Relaxed surfaces of Co2FeAl (Fm-3m)

Miller indices refer to the conventional cell with roughly a = 5.7 Å. A slab's termination, or an adsorbate's site, needn't be the most stable one. Unless it was free, the lattice is the bulk crystal's, which may come from another functional.

A (110) slab with S added as an adsorbate (Al10Co20Fe10S, net moment 50.3 μB), relaxed in RPBE with the first 24 atoms held:
41
Lattice="4.0654 5.7494 0 -4.0654 5.7494 0 0 0 22.2709" pbc="T T F"
Al 0 0 5.728
Al 0 5.749 5.728
Fe 0 2.875 5.878
Co -2.033 4.314 5.891
Co 2.033 4.314 5.891
Co -2.033 7.184 5.891
Co 2.033 7.184 5.891
Fe 0 8.624 5.878
Co 0 1.431 7.845
Co 0 4.318 7.845
Fe -2.033 5.749 7.833
Fe 2.033 5.749 7.833
Co 0 7.181 7.845
Co 0 10.068 7.845
Al -2.033 2.875 7.878
Al 2.033 2.875 7.878
Al 0 0 9.885
Fe 0 2.875 9.885
Co -2.033 4.316 9.885
Co 2.033 4.316 9.885
Al 0 5.749 9.885
Co -2.033 7.183 9.885
Co 2.033 7.183 9.885
Fe 0 8.624 9.885
Co 0.019 1.439 11.928
Al -2.019 2.875 11.896
Co 0.019 4.31 11.928
Fe -2.021 5.738 11.913
Fe 2.045 5.761 11.913
Co 0.005 7.192 11.93
Al -2.025 8.624 11.896
Co 0.005 10.057 11.93
Co -2.013 4.308 13.862
Co 2.048 4.355 13.886
Co -2.018 7.144 13.886
Co 2.052 7.191 13.862
Fe 0.01 2.875 13.989
Al -4.048 5.747 14.013
Al 0.017 5.752 14.013
Fe 0.032 8.624 13.982
S -1.996 8.624 15.494
